Relaxed point defects in RbTbMo2O8 (C2/c)

Each is one defect in a periodic cell, named by the atoms that it adds and removes. Nearby atoms may have rearranged, and its site needn't be the most stable one. Unless it was free, the lattice is the bulk crystal's, which may come from another functional.

Rb in place of one O atom (Mo16O63Rb9Tb8, charge +2, atomic moments summing to 0.9 μB), loosely relaxed in r2SCAN:
96
Lattice="-10.646 0 0.0205 -0.5362 0 -11.6889 5.0549 -10.3612 -5.8547" pbc="T T T"
Rb 2.964 -8.901 -16.232
Mo -4.29 -10.332 -15.982
O 0.105 -8.742 -15.401
Rb -6.276 -6.703 -14.991
O -2.975 -9.211 -14.749
O 1.607 -6.296 -14.351
O -5.731 -9.458 -14.211
O -1.508 -6.817 -13.804
O 2.324 -9.501 -13.47
O -2.954 -4.415 -13.46
Mo 3.867 -10.301 -13.093
Tb 0.614 -7.996 -13.134
Tb -4.588 -2.809 -13.139
Mo -7.942 -5.085 -13.033
Mo -1.394 -5.141 -13.036
O -0.947 -9.63 -12.862
O -6.298 -4.459 -12.873
Rb -4.341 -7.27 -12.85
O -2.398 -1.677 -12.503
O -7.698 -6.724 -12.32
O -3.524 -9.641 -12.042
O -8.93 -4.23 -11.875
O -5.564 -1.154 -11.864
O -0.088 -6.252 -11.812
O -6.286 -9.201 -11.52
O -0.963 -4.036 -11.511
O -8.29 -0.745 -11.263
O -2.814 -5.905 -11.212
O 1.133 -8.755 -10.982
O -4.072 -3.519 -10.922
O -5.475 -5.949 -10.533
O -0.246 -0.757 -10.531
Mo -5.006 -10.344 -10.318
Mo 0.374 -5.148 -10.271
Tb -1.888 -2.385 -10.253
Mo -5.136 -0.033 -10.331
Rb -1.809 -8.347 -10.215
Tb -7.091 -7.554 -10.18
Rb -7.124 -3.125 -10.159
Mo -3.938 -5.163 -10.101
O -3.574 -0.806 -9.98
O 1.877 -5.988 -9.862
O -4.879 -8.701 -9.529
O 0.458 -3.538 -9.485
O -6.167 -0.786 -9.156
O -0.735 -5.949 -9.053
O 2.617 -9.264 -9.024
O -2.629 -4.043 -8.925
O -3.53 -6.295 -8.593
O -8.883 -1.078 -8.586
O -0.141 -9.597 -8.394
O -5.436 -4.375 -8.367
O -1.335 -1.532 -8.068
O -6.539 -6.833 -7.936
O -2.753 -9.569 -7.627
Mo -1.891 -5.298 -7.594
O -8.038 -4.453 -7.547
Rb -4.338 -1.925 -7.396
Mo -7.555 -0.024 -7.385
Tb -4.375 -7.975 -7.308
Rb 1.061 -7.213 -7.286
Tb 1.033 -2.761 -7.279
Mo -6.467 -5.16 -7.215
O 4.585 -9.583 -7.052
O -0.546 -4.298 -6.974
O -2.077 -6.771 -6.564
O -7.453 -1.687 -6.623
O 1.922 -9.676 -6.42
O -3.064 -4.142 -6.262
O -5.076 -6.182 -5.973
O 0.101 -1.089 -6.029
O -0.77 -9.254 -5.698
O -5.949 -3.99 -5.712
O -2.631 -0.769 -5.509
O 2.825 -6.035 -5.324
O -3.917 -8.673 -5.051
Mo -4.166 -4.752 -5.046
O 1.607 -3.578 -5.035
O 0.152 -5.982 -4.657
O -5.256 -0.844 -4.727
Tb -1.525 -7.57 -4.359
Rb -1.332 -3.094 -4.359
Tb -6.91 -2.38 -4.368
Mo -3.72 -0.027 -4.371
Mo 1.693 -5.22 -4.264
O -3.215 -5.926 -4.105
O -8.536 -0.8 -4.067
O -4.505 -3.588 -3.721
O -0.495 -0.737 -3.342
O -7.619 -4.142 -3.028
O -3.266 -1.167 -2.825
O 0.244 -4.401 -2.484
O -6.401 -1.647 -2.193
Mo -1.987 -0.045 -1.648
Rb -9.459 -1.92 -1.435
Mo -6.265 -0.007 -1.414

Rb in place of one O atom (Mo16O63Rb9Tb8, charge -2, atomic moments summing to 0.9 μB), loosely relaxed in r2SCAN:
96
Lattice="-10.646 0 0.0205 -0.5362 0 -11.6889 5.0549 -10.3612 -5.8547" pbc="T T T"
Rb 3.251 -8.262 -16.33
Mo 0.178 -10.333 -16.228
Mo -4.318 -10.18 -15.92
O 0.201 -8.657 -15.292
O -6.353 -5.982 -15.018
O -2.841 -9.254 -14.814
O -5.626 -9.124 -14.611
O 1.527 -6.313 -14.425
O -1.64 -6.701 -13.811
Rb 2.489 -9.752 -13.431
O -3.045 -4.286 -13.43
Tb 0.235 -7.797 -13.23
Mo -7.797 -5.234 -13.199
Rb -4.537 -7.068 -13.142
Tb -4.746 -2.747 -13.133
Mo -1.499 -5.012 -12.996
O -6.254 -4.45 -12.832
O -0.917 -9.561 -12.673
O -7.614 -6.892 -12.472
O -2.295 -1.645 -12.423
O -3.622 -9.732 -12.33
O -8.856 -4.474 -12.038
O -0.25 -6.225 -11.818
O -5.497 -1.16 -11.785
O -6.113 -9.372 -11.68
O -0.971 -3.991 -11.476
O -2.893 -5.887 -11.273
O -8.162 -0.592 -11.325
O 1.228 -8.768 -11.023
O -4.216 -3.543 -10.916
O -0.145 -0.723 -10.668
O -5.504 -6.008 -10.535
Tb -7.043 -7.717 -10.3
Mo 0.358 -5.244 -10.279
Rb -7.186 -3.022 -10.252
Rb -1.953 -8.449 -10.23
Mo 1.258 -10.358 -10.096
Mo -4.001 -5.146 -10.141
Tb -1.663 -2.263 -10.065
O 1.866 -6.1 -9.947
O -3.344 -0.799 -9.762
O -4.954 -8.737 -9.532
O 0.543 -3.615 -9.53
O -0.741 -5.987 -9.146
O -6.013 -0.708 -9.006
O 2.613 -9.254 -8.939
O -2.668 -4.028 -8.928
O -3.518 -6.27 -8.591
O -8.852 -1.237 -8.629
O -5.453 -4.395 -8.409
O -0.173 -9.642 -8.301
O -0.834 -1.502 -8.108
O -6.581 -6.854 -8.032
O -2.759 -9.56 -7.724
O -8.056 -4.529 -7.633
Mo -7.238 -0.226 -7.606
Mo -10.222 -0.067 -7.502
Mo -2.214 -5.179 -7.402
Tb -4.334 -8.006 -7.327
Rb 0.953 -7.286 -7.323
Mo -6.474 -5.219 -7.254
Tb 1.021 -2.941 -7.3
Rb -4.377 -2.154 -7.247
O -6.019 -9.559 -7.014
O -0.665 -4.404 -7.002
O -2.029 -6.812 -6.659
O -7.325 -1.768 -6.623
O 2.035 -9.675 -6.19
O -3.279 -4.422 -6.241
O -5.217 -6.3 -6.018
O 0.336 -1.361 -5.861
O -0.641 -9.189 -5.714
O -6.058 -4.09 -5.696
O 2.642 -6.004 -5.465
O -2.784 -0.878 -5.322
O -3.662 -8.553 -5.229
O 1.567 -3.574 -5.057
O 0.042 -5.922 -4.644
O -5.353 -0.77 -4.621
Mo -4.764 -5.183 -4.464
Tb -1.614 -7.613 -4.445
Rb -1.56 -3.171 -4.394
Mo -10.092 -0.072 -4.447
Mo 1.625 -5.219 -4.294
Tb -6.937 -2.38 -4.344
O -3.198 -5.909 -4.079
O -8.486 -0.732 -4.003
O -4.685 -3.536 -3.682
O -0.511 -0.82 -3.284
O -7.728 -4.111 -3.042
O -3.268 -1.132 -2.698
O 0.128 -4.311 -2.464
O -6.403 -1.683 -2.098
Mo -1.948 -0.049 -1.536
Rb -9.356 -1.959 -1.373
Mo -6.353 -0.018 -1.259

Rb in place of one Tb atom (Mo16O64Rb9Tb7, charge -2), loosely relaxed in r2SCAN:
96
Lattice="-10.646 0 0.0205 -0.5362 0 -11.6889 5.0549 -10.3612 -5.8547" pbc="T T T"
Rb 3.255 -8.307 -16.085
O 0.223 -8.741 -15.324
O -2.947 -9.248 -14.845
O 1.553 -6.39 -14.432
O -5.716 -9.554 -14.257
O -1.586 -6.851 -13.827
O 2.339 -9.633 -13.485
O -3 -4.433 -13.423
Mo -2.483 -10.326 -13.298
Rb -4.643 -7.163 -13.162
Mo -7.839 -5.176 -13.202
Mo 3.91 -10.357 -13.116
Tb 0.753 -8.004 -13.122
Mo -1.453 -5.213 -13.056
Tb -4.619 -2.789 -13.15
O -0.922 -9.576 -12.87
O -6.266 -4.399 -12.864
O -7.673 -6.829 -12.434
O -2.367 -1.66 -12.442
O -3.54 -9.535 -12.163
O -8.869 -4.407 -12.008
O -0.132 -6.319 -11.842
O -5.334 -1.082 -11.783
O -6.303 -9.199 -11.591
O -0.966 -4.085 -11.52
O -2.883 -5.997 -11.287
O -8.199 -0.804 -11.303
O 1.459 -8.624 -10.937
O -4.042 -3.549 -10.938
O -5.496 -5.93 -10.568
O -0.203 -0.799 -10.616
Mo -5.096 -10.306 -10.295
Mo 0.341 -5.196 -10.31
Mo 1.493 -10.305 -10.164
Rb -1.801 -8.404 -10.231
Tb -7.124 -7.54 -10.22
Mo -3.942 -5.196 -10.151
Rb -7.125 -3.163 -10.22
Tb -1.8 -2.403 -10.23
Mo -9.302 -0.024 -10.199
Mo -4.943 -0.023 -10.242
O 1.894 -5.931 -9.892
O -3.396 -0.799 -9.846
O -5.064 -8.625 -9.52
O 0.44 -3.552 -9.52
O -0.718 -5.997 -9.174
O -6.047 -0.803 -9.14
O 2.705 -9.2 -8.869
O -2.635 -4.085 -8.94
O -8.914 -1.083 -8.658
O -3.47 -6.318 -8.619
O -5.379 -4.406 -8.431
O -0.058 -9.534 -8.301
O -6.574 -6.826 -8.008
O -1.232 -1.659 -8.019
O -2.677 -9.576 -7.593
O -7.982 -4.399 -7.575
Mo 3.136 -10.358 -7.364
Mo -2.148 -5.213 -7.405
Tb -4.353 -8.003 -7.338
Rb 1.043 -7.162 -7.298
Tb 1.019 -2.789 -7.311
Mo -1.116 -10.325 -7.166
Mo -6.408 -5.175 -7.236
Rb -4.376 -2.02 -7.213
O -5.941 -9.631 -6.974
O -0.6 -4.434 -7.037
O -7.481 -1.637 -6.836
O -2.016 -6.853 -6.635
O 2.114 -9.556 -6.202
O -3.188 -4.436 -6.249
O -5.156 -6.392 -6.028
O 0.159 -1.084 -6.017
O -5.797 -4.154 -5.783
O -0.652 -9.247 -5.619
O -2.548 -0.801 -5.458
O 2.738 -5.919 -5.427
O -3.825 -8.742 -5.137
O 1.296 -3.63 -5.096
O -5.129 -0.434 -4.774
O 0.106 -6.075 -4.671
Mo -4.683 -5.207 -4.475
Tb -1.531 -7.583 -4.386
Rb -1.533 -3.198 -4.385
Rb -6.857 -2.293 -4.377
Mo 1.618 -5.206 -4.296
O -3.17 -6.076 -4.102
O -8.582 -0.431 -3.978
O -4.363 -3.632 -3.673
O -5.802 -5.92 -3.344
O -0.515 -0.803 -3.31
O -7.912 -4.154 -2.967
O -3.224 -1.083 -2.754
O 0.123 -4.437 -2.523
O -6.228 -1.635 -1.92
Rb -9.334 -2.022 -1.538

Rb in place of one Tb atom (Mo16O64Rb9Tb7, charge -1, atomic moments summing to 0.9 μB), loosely relaxed in r2SCAN:
96
Lattice="-10.646 0 0.0205 -0.5362 0 -11.6889 5.0549 -10.3612 -5.8547" pbc="T T T"
Rb 3.257 -8.309 -16.087
O 0.239 -8.741 -15.317
O -2.944 -9.246 -14.848
O 1.557 -6.373 -14.436
O -5.703 -9.558 -14.263
O -1.57 -6.86 -13.832
O 2.348 -9.631 -13.492
O -2.988 -4.443 -13.43
Mo -2.478 -10.31 -13.304
Rb -4.637 -7.166 -13.156
Mo -7.814 -5.184 -13.19
Mo 3.918 -10.356 -13.119
Tb 0.763 -8.003 -13.111
Mo -1.439 -5.217 -13.062
Tb -4.578 -2.796 -13.148
O -0.907 -9.584 -12.875
O -6.252 -4.39 -12.861
O -7.66 -6.834 -12.437
O -2.377 -1.661 -12.444
O -3.526 -9.529 -12.164
O -8.852 -4.413 -12.011
O -0.121 -6.319 -11.845
O -5.346 -1.091 -11.796
O -6.299 -9.201 -11.593
O -0.958 -4.088 -11.529
O -2.879 -5.995 -11.287
O -8.2 -0.791 -11.297
O 1.464 -8.624 -10.941
O -4.034 -3.549 -10.937
O -5.495 -5.928 -10.569
O -0.2 -0.804 -10.613
Mo -5.099 -10.308 -10.289
Mo 0.34 -5.198 -10.307
Mo 1.499 -10.309 -10.173
Rb -1.802 -8.396 -10.234
Tb -7.122 -7.543 -10.219
Mo -3.939 -5.197 -10.153
Rb -7.124 -3.16 -10.217
Tb -1.797 -2.416 -10.23
Mo -9.31 -0.018 -10.197
Mo -4.937 -0.019 -10.247
O 1.895 -5.93 -9.89
O -3.403 -0.806 -9.853
O -5.068 -8.626 -9.516
O 0.433 -3.55 -9.524
O -0.721 -5.996 -9.174
O -6.044 -0.793 -9.15
O 2.698 -9.2 -8.867
O -2.641 -4.087 -8.932
O -8.906 -1.086 -8.652
O -3.479 -6.318 -8.616
O -5.393 -4.413 -8.426
O -0.08 -9.532 -8.297
O -6.585 -6.831 -8.002
O -1.222 -1.66 -8.021
O -2.695 -9.582 -7.59
O -7.992 -4.39 -7.576
Mo 3.127 -10.356 -7.363
Mo -2.16 -5.215 -7.399
Tb -4.369 -7.997 -7.347
Rb 1.038 -7.164 -7.307
Tb 0.986 -2.788 -7.318
Mo -1.129 -10.301 -7.152
Mo -6.431 -5.182 -7.245
Rb -4.366 -2.026 -7.223
O -5.953 -9.629 -6.968
O -0.611 -4.44 -7.032
O -7.482 -1.638 -6.852
O -2.028 -6.86 -6.633
O 2.098 -9.561 -6.197
O -3.198 -4.442 -6.237
O -5.157 -6.373 -6.022
O 0.164 -1.079 -6.017
O -5.807 -4.165 -5.773
O -0.654 -9.243 -5.616
O -2.546 -0.803 -5.466
O 2.736 -5.915 -5.437
O -3.839 -8.739 -5.144
O 1.294 -3.625 -5.106
O -5.128 -0.433 -4.773
O 0.11 -6.084 -4.683
Mo -4.676 -5.198 -4.455
Tb -1.537 -7.569 -4.385
Rb -1.533 -3.192 -4.386
Rb -6.852 -2.29 -4.373
Mo 1.609 -5.198 -4.318
O -3.173 -6.078 -4.089
O -8.582 -0.433 -3.978
O -4.362 -3.624 -3.664
O -5.8 -5.915 -3.333
O -0.518 -0.803 -3.306
O -7.904 -4.171 -2.974
O -3.232 -1.078 -2.755
O 0.134 -4.445 -2.537
O -6.232 -1.645 -1.886
Rb -9.35 -2.029 -1.527

Tb in place of one O atom (Mo16O63Rb8Tb9, charge +1), loosely relaxed in r2SCAN:
96
Lattice="-10.646 0 0.0205 -0.5362 0 -11.6889 5.0549 -10.3612 -5.8547" pbc="T T T"
Rb 3.131 -8.879 -16.1
O 0.192 -8.782 -15.36
O -2.94 -9.249 -14.758
O 1.741 -6.351 -14.428
O -5.703 -9.533 -14.169
O -1.505 -6.857 -13.799
O -2.91 -4.335 -13.505
O 2.343 -9.573 -13.445
Mo -2.489 -10.336 -13.201
Tb 0.694 -7.996 -13.138
Rb -4.61 -7.179 -13.126
Mo -1.406 -5.192 -13.078
Tb -4.554 -2.803 -13.114
Mo 3.896 -10.346 -13.048
Mo -7.851 -5.148 -13.025
O -0.924 -9.595 -12.836
O -6.206 -4.53 -12.847
O -2.345 -1.648 -12.458
O -7.691 -6.796 -12.312
O -3.537 -9.532 -12.064
O -8.883 -4.251 -11.931
O -5.499 -1.153 -11.851
O -0.044 -6.277 -11.825
O -0.948 -4.076 -11.554
O -6.295 -9.216 -11.491
O -2.872 -5.967 -11.36
O -8.238 -0.801 -11.263
O 1.205 -8.744 -10.944
O -4.053 -3.551 -10.934
O -5.493 -5.949 -10.523
O -0.201 -0.777 -10.512
Mo -4.996 -10.316 -10.284
Mo 0.351 -5.177 -10.287
Mo -5.047 -0.05 -10.304
Rb -1.797 -8.341 -10.218
Mo -3.919 -5.214 -10.174
Rb -7.078 -3.158 -10.151
Tb -1.81 -2.415 -10.248
Tb -7.109 -7.558 -10.15
Mo -9.281 -0.015 -10.122
O 1.88 -5.951 -9.857
O -3.478 -0.823 -9.946
O -4.913 -8.676 -9.493
O 0.418 -3.531 -9.519
O -0.749 -5.951 -9.108
O -6.09 -0.807 -9.142
O 2.641 -9.251 -8.961
O -2.62 -4.093 -8.984
O -3.47 -6.341 -8.673
O -8.835 -1.099 -8.563
O -0.122 -9.615 -8.375
O -5.39 -4.409 -8.286
O -6.584 -6.81 -7.958
O -1.283 -1.607 -8.003
O -7.985 -4.288 -7.651
O -2.727 -9.561 -7.586
Mo -2.039 -5.242 -7.516
Tb -4.353 -7.946 -7.285
Rb 0.973 -7.232 -7.297
Tb 1.009 -2.77 -7.289
Rb -4.324 -1.965 -7.343
Mo -6.516 -5.161 -7.195
O -6.011 -9.563 -6.987
O -0.575 -4.37 -6.991
O -2.085 -6.812 -6.615
O -7.429 -1.617 -6.562
O -3.23 -4.38 -6.414
O 2.001 -9.632 -6.312
O 0.14 -1.083 -5.99
O -5.117 -6.273 -5.921
O -0.721 -9.283 -5.667
O 2.625 -5.946 -5.612
O -6.039 -4.091 -5.56
O -2.621 -0.787 -5.454
O -3.85 -8.732 -5.057
O -9.069 -3.423 -4.98
O 0.083 -6.139 -4.686
Mo -4.111 -4.78 -4.745
O -5.24 -0.808 -4.697
Tb -1.514 -7.607 -4.371
Rb -1.38 -3.073 -4.413
Tb -6.91 -2.335 -4.348
Mo -3.699 -0.019 -4.318
Tb -6.545 -5.976 -4.171
Mo 1.437 -5.05 -4.206
O -8.495 -0.705 -4.041
O -3.196 -6.044 -3.94
O -4.521 -3.45 -3.616
O -0.462 -0.746 -3.31
O -7.501 -4.174 -3.034
O -3.224 -1.132 -2.77
O 0.252 -4.482 -2.611
O -6.414 -1.651 -2.147
Mo -1.948 -0.011 -1.579
Rb -9.433 -1.974 -1.441
Mo -6.246 -0.012 -1.379

Tb in place of one O atom (Mo16O63Rb8Tb9, charge +3), loosely relaxed in r2SCAN:
96
Lattice="-10.646 0 0.0205 -0.5362 0 -11.6889 5.0549 -10.3612 -5.8547" pbc="T T T"
Rb 3.107 -8.841 -16.083
O 0.152 -8.723 -15.38
O -2.963 -9.247 -14.725
O 1.771 -6.398 -14.441
O -5.711 -9.54 -14.171
O -0.162 -4.498 -14.201
O -1.52 -6.817 -13.824
O -2.846 -4.336 -13.502
O 2.337 -9.585 -13.437
Tb 0.671 -8.053 -13.116
Rb -4.589 -7.237 -13.083
Mo -7.924 -5.203 -13.057
O -6.221 -4.738 -13.143
Tb -4.575 -2.762 -13.123
Mo 3.895 -10.356 -13.047
Mo -1.386 -5.191 -13.036
O -0.937 -9.62 -12.82
O -2.368 -1.641 -12.452
O 2.877 -6.797 -12.291
O -3.537 -9.582 -12.043
O -0.037 -6.268 -11.852
O -8.811 -4.215 -11.945
O -5.504 -1.139 -11.836
O -6.29 -9.226 -11.491
O -0.921 -4.065 -11.531
O -2.828 -5.954 -11.388
O -8.251 -0.792 -11.246
O -4.064 -3.559 -10.98
O 1.197 -8.735 -10.932
O -5.472 -5.955 -10.57
O -0.214 -0.757 -10.517
Mo -4.996 -10.332 -10.284
Mo 0.361 -5.178 -10.266
Tb -1.835 -2.373 -10.255
Mo -5.063 -0.014 -10.302
Rb -1.805 -8.36 -10.216
Mo -3.907 -5.211 -10.213
Tb -7.092 -7.572 -10.145
Rb -7.096 -3.12 -10.141
Mo -9.296 -0.011 -10.109
O 1.895 -5.935 -9.861
O -3.498 -0.789 -9.936
O -4.888 -8.688 -9.501
O 0.466 -3.552 -9.497
O -0.737 -5.976 -9.126
O -6.103 -0.77 -9.139
O -2.597 -4.099 -9.029
O 2.635 -9.233 -8.945
O -3.472 -6.326 -8.691
O -8.838 -1.109 -8.569
O -0.127 -9.607 -8.36
O -5.338 -4.338 -8.375
O -6.526 -6.782 -7.964
O -1.278 -1.618 -8.008
O -2.737 -9.602 -7.598
Mo -2.051 -5.232 -7.546
O -7.946 -4.385 -7.527
Mo 3.1 -10.355 -7.419
Tb -4.331 -7.973 -7.302
Rb 1.01 -7.215 -7.294
Tb 1.002 -2.774 -7.311
Rb -4.314 -1.903 -7.348
Mo -7.553 -0.008 -7.337
Mo -6.375 -5.128 -7.247
O -6.017 -9.548 -6.975
O -0.562 -4.416 -7.033
O -2.111 -6.792 -6.622
O -7.453 -1.664 -6.559
O -3.212 -4.322 -6.465
O 1.991 -9.613 -6.302
O 0.132 -1.108 -5.989
O -5.108 -6.24 -5.938
O -0.751 -9.265 -5.673
O -6.015 -4.105 -5.562
O -2.623 -0.775 -5.436
O 2.551 -6.028 -5.299
O -3.817 -8.707 -5.047
O 1.418 -3.56 -5.03
Mo -4.061 -4.709 -4.778
O -0.09 -5.925 -4.666
O -5.245 -0.791 -4.689
Tb -1.629 -7.643 -4.371
Rb -1.383 -3.031 -4.387
Tb -6.873 -2.308 -4.343
Mo -3.699 -0.005 -4.305
Mo 1.386 -5.129 -4.203
Tb -6.337 -5.961 -4.077
O -8.517 -0.777 -4.037
O -3.282 -6.037 -3.917
O -4.467 -3.383 -3.66
O -0.474 -0.728 -3.303
O -7.55 -4.23 -3.171
O -3.23 -1.117 -2.753
O -6.368 -1.684 -2.136
Rb -9.444 -1.935 -1.42
Mo -6.243 -0.019 -1.375

Tb in place of one O atom (Mo16O63Rb8Tb9, charge +5), loosely relaxed in r2SCAN:
96
Lattice="-10.646 0 0.0205 -0.5362 0 -11.6889 5.0549 -10.3612 -5.8547" pbc="T T T"
Rb 3.148 -8.625 -16.126
Tb -1.951 -7.77 -16.049
O 0.13 -8.752 -15.389
O -2.938 -9.27 -14.74
O 1.796 -6.383 -14.356
O -5.71 -9.493 -14.174
O -1.507 -6.901 -13.699
O 2.339 -9.518 -13.459
O -2.921 -4.424 -13.458
O -6.488 -4.993 -13.265
Rb -4.536 -7.197 -13.164
Tb -4.561 -2.775 -13.158
Mo 3.889 -10.283 -13.053
Tb 0.568 -8.158 -13.123
Mo -1.412 -5.211 -13.052
Mo -8.155 -5.457 -12.852
O -0.947 -9.752 -12.81
O -2.338 -1.676 -12.469
O -3.557 -9.547 -12.079
O 2.779 -6.915 -11.986
O 0.11 -6.23 -11.916
O -5.466 -1.183 -11.868
O -8.903 -4.245 -11.826
O -6.277 -9.14 -11.479
O -0.994 -4.128 -11.531
O -2.894 -5.978 -11.288
O -8.225 -0.803 -11.318
O -4.086 -3.546 -10.995
O 0.971 -8.811 -10.927
O -5.561 -5.874 -10.566
O -0.197 -0.719 -10.566
Mo -5.024 -10.268 -10.292
Mo 0.382 -5.173 -10.309
Tb -1.804 -2.33 -10.274
Mo -5 -0.064 -10.346
Rb -1.852 -8.391 -10.224
Mo -3.985 -5.171 -10.193
Rb -7.086 -3.079 -10.242
Mo -9.261 -0.015 -10.177
Tb -6.978 -7.582 -9.956
O -3.433 -0.778 -9.932
O 1.842 -5.949 -9.761
O -4.904 -8.624 -9.451
O 0.375 -3.563 -9.529
O -0.803 -6.024 -9.152
O -6.057 -0.806 -9.203
O -2.641 -4.055 -8.986
O 2.595 -9.248 -8.942
O -3.595 -6.24 -8.598
O -8.834 -1.108 -8.641
O -0.109 -9.661 -8.424
O -5.483 -4.232 -8.369
O -1.247 -1.569 -8.009
O -6.461 -6.684 -7.667
Mo -1.934 -5.314 -7.748
O -8.158 -4.329 -7.692
O -2.7 -9.604 -7.636
Tb 0.878 -2.661 -7.377
Rb -4.29 -1.892 -7.355
Mo -7.601 -0.02 -7.36
Tb -4.295 -8.015 -7.261
Rb 1.047 -7.254 -7.243
Mo -6.592 -4.928 -7.246
O -0.595 -4.443 -7.064
O -6.019 -9.533 -6.992
O -2.167 -6.715 -6.614
O -7.588 -1.688 -6.587
O -3.1 -4.192 -6.404
O 2.021 -9.655 -6.286
O 0.109 -1.029 -5.974
O -0.667 -9.303 -5.758
O -6.096 -4.086 -5.658
O -2.592 -0.687 -5.452
O -4.834 -6.389 -5.344
O 2.66 -5.864 -5.248
O 1.208 -3.523 -5.202
O -3.69 -8.709 -5.086
Mo -3.696 -5.049 -4.978
O 0.079 -6.059 -4.686
O -5.167 -1.006 -4.684
Tb -6.996 -2.203 -4.419
Mo 1.386 -4.989 -4.275
Rb -1.427 -2.921 -4.321
Mo -3.725 -0.022 -4.311
O -2.427 -5.757 -4.07
O -8.524 -0.672 -4.044
Tb -6.326 -5.489 -3.83
O -4.452 -4.05 -3.689
O -0.467 -0.673 -3.295
O -7.791 -4.014 -3.211
O -3.208 -1.184 -2.76
O 0.27 -4.508 -2.571
O -6.304 -1.731 -2.187
Mo -1.939 -0.024 -1.564
Rb -9.413 -1.985 -1.468
Mo -6.217 -0.061 -1.421

Tb in place of one O atom (Mo16O63Rb8Tb9, charge -1, atomic moments summing to 1.9 μB), loosely relaxed in r2SCAN:
96
Lattice="-10.646 0 0.0205 -0.5362 0 -11.6889 5.0549 -10.3612 -5.8547" pbc="T T T"
Mo -4.328 -10.203 -15.934
O 1.063 -9.018 -14.852
O -2.98 -9.139 -14.759
O -5.876 -9.288 -14.472
O 1.465 -6.202 -14.432
O -1.592 -6.698 -13.907
O -3.066 -4.33 -13.461
Tb 2.777 -10.186 -13.394
Rb -4.622 -7.017 -13.21
Mo -7.819 -5.156 -13.238
Tb 0.472 -7.815 -13.124
Mo -1.507 -5.058 -13.063
Tb -4.696 -2.73 -13.119
O -6.271 -4.379 -12.872
O -1.042 -9.358 -12.734
O -7.607 -6.837 -12.58
O -2.323 -1.64 -12.404
O -3.618 -9.55 -12.07
O -8.874 -4.445 -12.044
O -6.193 -9.45 -11.756
O -0.294 -6.249 -11.813
O -5.381 -1.12 -11.7
O 1.621 -8.91 -11.52
O -0.986 -4.027 -11.512
O -2.926 -5.932 -11.309
O -8.124 -0.577 -11.207
O -4.26 -3.595 -10.943
O -0.139 -0.771 -10.653
O -5.541 -6.063 -10.583
Tb -7.135 -7.749 -10.423
Mo 0.301 -5.241 -10.304
Rb -7.179 -3.052 -10.257
Mo -4.04 -5.204 -10.184
Rb -1.878 -8.414 -10.141
Tb -1.659 -2.337 -10.104
Mo -4.853 -0.003 -10.146
O 1.805 -6.134 -10.005
O -5.001 -8.736 -9.561
O 0.477 -3.597 -9.542
O -3.257 -0.948 -9.508
O -0.769 -5.977 -9.141
O 2.565 -9.272 -9.037
O -2.708 -4.063 -8.959
O -6.026 -0.636 -9
O -3.543 -6.309 -8.618
O -8.801 -1.232 -8.644
O -5.502 -4.476 -8.453
O -0.091 -9.577 -8.133
O -6.666 -6.89 -8.031
O -0.885 -1.461 -8.028
O -8.098 -4.508 -7.673
O -2.658 -9.512 -7.547
Mo -7.448 -0.074 -7.462
Mo -2.27 -5.176 -7.427
Mo -10.007 -0.024 -7.397
Tb -4.344 -8.009 -7.334
Rb 0.968 -7.215 -7.302
Mo -6.54 -5.258 -7.286
Tb 0.951 -2.954 -7.337
Rb -4.607 -2.237 -7.268
O -6.019 -9.599 -7.099
Mo -1.165 -10.348 -7
O -0.72 -4.412 -7.01
O -2.115 -6.811 -6.644
O -7.324 -1.625 -6.55
O -3.335 -4.402 -6.285
O 2.091 -9.653 -6.193
O -5.228 -6.275 -6.058
O -10.174 -1.326 -5.885
O -6.125 -4.067 -5.738
O -2.809 -0.997 -5.663
O 2.627 -5.964 -5.465
O -0.483 -9.146 -5.423
O -3.771 -8.565 -5.178
O 1.519 -3.552 -5.089
Rb 3.856 -8.215 -4.701
O 0.025 -5.958 -4.683
O -5.362 -0.621 -4.585
Mo -4.827 -5.112 -4.516
Tb -1.75 -7.506 -4.443
Rb -1.606 -3.174 -4.437
Mo -10.058 -0.062 -4.415
Mo -3.713 -0.058 -4.355
Mo 1.578 -5.183 -4.313
Tb -6.901 -2.342 -4.326
O -3.256 -5.824 -4.097
O -8.476 -0.713 -3.906
O -4.76 -3.459 -3.733
O -5.87 -5.914 -3.383
O -0.506 -0.856 -3.34
O -7.75 -4.02 -3.064
O -3.192 -1.197 -2.781
O 0.096 -4.279 -2.507
O -6.324 -1.608 -2.01
Mo -1.975 -0.062 -1.567
Rb -9.346 -1.953 -1.365
